Relaxed structures: R-3m RbHoSe2(10-14) on P-43m Cu3VS4(110)

3 cells of RbHoSe2(10-14) on 3 of Cu3VS4(110), with [20-2-1] along [1-11]; the film is strained by +4.5% and +0.0% in the plane and −0.6% along its normal. The learned potential PET-MAD placed the film on the substrate, for up to three pairs of terminations. DFT then relaxed up to 6 Å on each side of the interface, with the rest of the substrate held and the rest of the film rigid, and the same atoms of each slab alone.

The interface (54 Cu, 18 Ho, 18 Rb, 72 S, 36 Se and 18 V atoms), relaxed in r2SCAN+rVV10:
216
Lattice="5.3421 7.5549 0 -10.6843 7.5549 0 0 0 53.76" pbc="T T F"
S -6.729 7.675 6.602
S -1.386 7.675 6.602
S 3.956 7.675 6.602
Cu -2.44 1.986 6.964
Cu -7.782 9.541 6.964
Cu -2.44 9.541 6.964
Cu 0 0.023 8.413
S -3.916 5.793 8.374
S 1.426 5.793 8.374
V -8.016 7.538 8.408
V -2.674 7.538 8.408
V 2.669 7.538 8.408
Cu -5.342 7.578 8.413
Cu 0 7.578 8.413
S -3.916 13.347 8.374
S -9.322 9.416 8.496
S -3.98 9.416 8.496
S 1.362 9.416 8.496
S -6.744 7.523 10.214
S -1.402 7.523 10.214
S 3.94 7.523 10.214
Cu -2.714 5.657 10.302
Cu 2.628 5.657 10.302
Cu -7.989 9.424 10.34
Cu -2.647 9.424 10.34
Cu 2.695 9.424 10.34
Cu -2.714 13.212 10.302
S -1.4 3.78 10.418
S -6.742 11.335 10.418
S -1.4 11.335 10.418
S 1.397 1.975 12.217
Cu -5.342 3.777 12.217
V -2.671 3.777 12.217
Cu 0 3.778 12.217
V 2.671 3.778 12.217
S -3.945 5.58 12.217
S 1.397 5.58 12.217
S -3.945 9.53 12.217
S 1.397 9.53 12.217
Cu -5.342 11.332 12.217
V -2.671 11.332 12.217
S -3.945 13.134 12.217
S -1.397 3.777 14.019
S -6.739 11.332 14.019
S -1.397 11.332 14.019
Cu -2.671 1.889 14.106
Cu -8.013 5.666 14.106
Cu -2.671 5.666 14.106
Cu 2.671 5.666 14.106
Cu -8.013 9.444 14.106
Cu -2.671 9.444 14.106
S -6.739 7.555 14.192
S -1.397 7.555 14.192
S 3.945 7.555 14.192
Cu 0 0 15.994
S -3.945 5.753 15.994
S 1.397 5.753 15.994
V -8.013 7.555 15.994
Cu -5.342 7.555 15.994
V -2.671 7.555 15.994
Cu 0 7.555 15.994
V 2.671 7.555 15.994
S -9.287 9.357 15.994
S -3.945 9.357 15.994
S 1.397 9.357 15.994
S -3.945 13.308 15.994
S -6.739 7.555 17.796
S -1.397 7.555 17.796
S 3.945 7.555 17.796
Cu -2.671 1.889 17.883
Cu -8.013 5.666 17.883
Cu -2.671 5.666 17.883
Cu 2.671 5.666 17.883
Cu -8.013 9.444 17.883
Cu -2.671 9.444 17.883
S -1.397 3.777 17.97
S -6.739 11.332 17.97
S -1.397 11.332 17.97
S 1.397 1.975 19.772
Cu -5.342 3.777 19.772
V -2.671 3.777 19.772
Cu 0 3.778 19.772
V 2.671 3.778 19.772
S -3.945 5.58 19.772
S 1.397 5.58 19.772
S -3.945 9.53 19.772
S 1.397 9.53 19.772
Cu -5.342 11.332 19.772
V -2.671 11.332 19.772
S -3.945 13.134 19.772
S -1.397 3.777 21.574
S -6.739 11.332 21.574
S -1.397 11.332 21.574
Cu -2.671 1.889 21.661
Cu -8.013 5.666 21.661
Cu -2.671 5.666 21.661
Cu 2.671 5.666 21.661
S -6.739 7.555 21.747
S -1.397 7.555 21.747
S 3.945 7.555 21.747
Cu -8.013 9.444 21.661
Cu -2.671 9.444 21.661
Cu -5.345 7.559 23.543
V -2.677 7.552 23.541
Cu 0.002 7.557 23.55
S -9.299 9.349 23.517
S -3.954 9.359 23.501
Cu -5.335 15.092 23.542
S -3.956 5.759 23.576
S 1.415 5.773 23.574
V -8.01 7.556 23.552
V 2.678 7.582 23.555
S 1.39 9.371 23.55
S -3.919 13.299 23.587
S -1.406 7.57 25.343
S 3.965 7.622 25.346
Cu -2.618 9.488 25.312
S -6.732 7.592 25.351
Cu -8.017 9.485 25.378
Cu -2.693 1.946 25.452
S -1.474 3.882 25.48
Cu -7.948 5.679 25.487
Cu 2.711 5.737 25.463
Cu -2.777 5.75 25.549
S -1.304 11.348 25.534
S -6.753 11.377 25.454
Cu 0.06 3.91 27.133
S -3.985 9.493 27.113
S 1.372 2.063 27.216
V -2.68 11.198 27.247
Cu -5.32 11.307 27.197
V -7.998 11.338 27.279
V -2.615 3.8 27.383
S 1.517 5.671 27.407
S 1.538 9.553 27.431
Cu 0.028 11.236 27.418
S -3.89 13.084 27.422
S -3.928 5.602 27.583
S -1.173 3.834 29.005
S -6.693 11.202 29.014
S -1.542 10.871 29.077
Cu 2.868 5.611 29.188
Cu -2.487 5.59 29.334
Cu -3.212 12.366 29.413
Rb -8.998 8.342 30.328
Se 3.464 6.954 31.011
Rb -5.497 5.628 31.163
Se -2.222 6.586 31.483
Ho -2.702 9.529 31.561
Se 0.106 9.482 31.552
Se -3.642 12.377 31.636
Rb -2.038 2.775 31.679
Ho 0.681 6.774 31.661
Se -5.586 9.043 31.709
Ho -6.452 11.782 31.687
Se 1.338 3.942 31.783
Se 0.718 6.777 34.396
Rb 4.174 7.742 34.426
Se -2.797 9.321 34.35
Ho -5.711 8.997 34.533
Se -6.404 11.84 34.453
Ho 1.402 3.924 34.577
Ho -2.185 6.493 34.586
Rb 0.504 10.289 34.658
Rb -2.997 12.849 34.684
Se -1.503 3.69 34.814
Se -5.015 6.184 34.755
Se -8.581 8.695 34.778
Se 1.471 4.05 37.418
Se -2.091 6.568 37.418
Se -5.652 9.086 37.418
Ho -1.431 3.735 37.635
Ho -4.992 6.253 37.635
Rb 1.239 7.514 37.636
Ho -8.554 8.772 37.635
Rb -2.323 10.033 37.636
Rb -5.884 12.551 37.636
Se -0.772 0.905 37.852
Se -4.334 3.423 37.852
Se -7.895 5.941 37.852
Se -1.398 3.77 40.486
Se -4.959 6.288 40.486
Se -8.521 8.807 40.486
Ho -0.738 0.937 40.702
Ho -4.299 3.456 40.702
Rb 1.932 4.717 40.703
Ho -7.861 5.974 40.702
Rb -1.63 7.235 40.703
Rb -5.191 9.753 40.703
Se 1.701 8.18 40.919
Se -1.86 10.698 40.919
Se -5.422 13.217 40.919
Se -0.71 0.991 43.606
Se -4.271 3.51 43.606
Se -7.833 6.028 43.606
Rb -0.964 4.408 43.826
Rb -4.525 6.926 43.826
Ho 1.757 8.256 43.816
Rb -8.087 9.445 43.826
Ho -1.804 10.775 43.816
Ho -5.366 13.293 43.816
Se 2.39 5.375 43.902
Se -1.172 7.893 43.902
Se -4.733 10.412 43.902
Ho 2.336 5.305 46.642
Ho -1.225 7.824 46.642
Ho -4.787 10.342 46.642
Se 1.701 8.185 46.679
Se -1.86 10.704 46.679
Se -5.422 13.222 46.679
Rb -0.288 1.59 47.114
Rb -3.849 4.108 47.114
Se -0.465 5.119 47.111
Rb -7.411 6.626 47.114
Se -4.026 7.638 47.111
Se -7.587 10.156 47.111

The strained slab of R-3m RbHoSe2(10-14) alone (18 Ho, 18 Rb and 36 Se atoms), relaxed in r2SCAN+rVV10:
72
Lattice="5.3421 7.5549 0 -10.6843 7.5549 0 0 0 30.24" pbc="T T F"
Rb -1.918 3.03 7.199
Rb -5.477 5.545 7.198
Se 3.585 7.034 7.222
Rb -9.041 8.066 7.199
Se 0.023 9.553 7.221
Se -3.538 12.071 7.223
Se 1.434 3.993 7.652
Se -2.127 6.511 7.652
Ho 0.789 6.857 7.697
Se -5.689 9.029 7.652
Ho -2.773 9.376 7.696
Ho -6.335 11.894 7.696
Se 0.739 6.787 10.406
Se -2.822 9.305 10.406
Se -6.384 11.823 10.406
Ho 1.386 3.922 10.501
Ho -2.175 6.441 10.502
Rb 4.107 7.766 10.488
Ho -5.737 8.958 10.501
Rb 0.544 10.287 10.486
Rb -3.018 12.804 10.489
Se -1.484 3.642 10.702
Se -5.045 6.16 10.702
Se -8.607 8.679 10.702
Se 1.447 4.002 13.369
Se -2.115 6.52 13.369
Se -5.676 9.039 13.369
Ho -1.455 3.688 13.586
Ho -5.016 6.206 13.586
Rb 1.215 7.467 13.587
Ho -8.577 8.724 13.586
Rb -2.346 9.985 13.587
Rb -5.908 12.503 13.587
Se -0.796 0.857 13.803
Se -4.357 3.375 13.803
Se -7.919 5.894 13.803
Se -1.422 3.723 16.437
Se -4.983 6.241 16.437
Se -8.545 8.759 16.437
Ho -0.762 0.89 16.653
Ho -4.323 3.408 16.653
Rb 1.908 4.669 16.654
Ho -7.885 5.926 16.653
Rb -1.653 7.188 16.654
Rb -5.215 9.706 16.654
Se 1.678 8.133 16.87
Se -1.884 10.651 16.87
Se -5.445 13.169 16.87
Se -0.734 0.944 19.557
Se -4.295 3.462 19.557
Se -7.856 5.98 19.557
Rb -0.988 4.361 19.777
Rb -4.549 6.879 19.777
Ho 1.733 8.209 19.767
Rb -8.11 9.397 19.777
Ho -1.828 10.727 19.767
Ho -5.389 13.245 19.767
Se 2.366 5.327 19.853
Se -1.196 7.846 19.853
Se -4.757 10.364 19.853
Ho 2.313 5.258 22.593
Ho -1.249 7.776 22.593
Se 1.677 8.138 22.63
Ho -4.81 10.294 22.593
Se -1.884 10.656 22.63
Se -5.445 13.174 22.63
Rb -0.312 1.542 23.065
Rb -3.873 4.06 23.065
Se -0.488 5.072 23.062
Rb -7.435 6.579 23.065
Se -4.05 7.59 23.062
Se -7.611 10.108 23.062
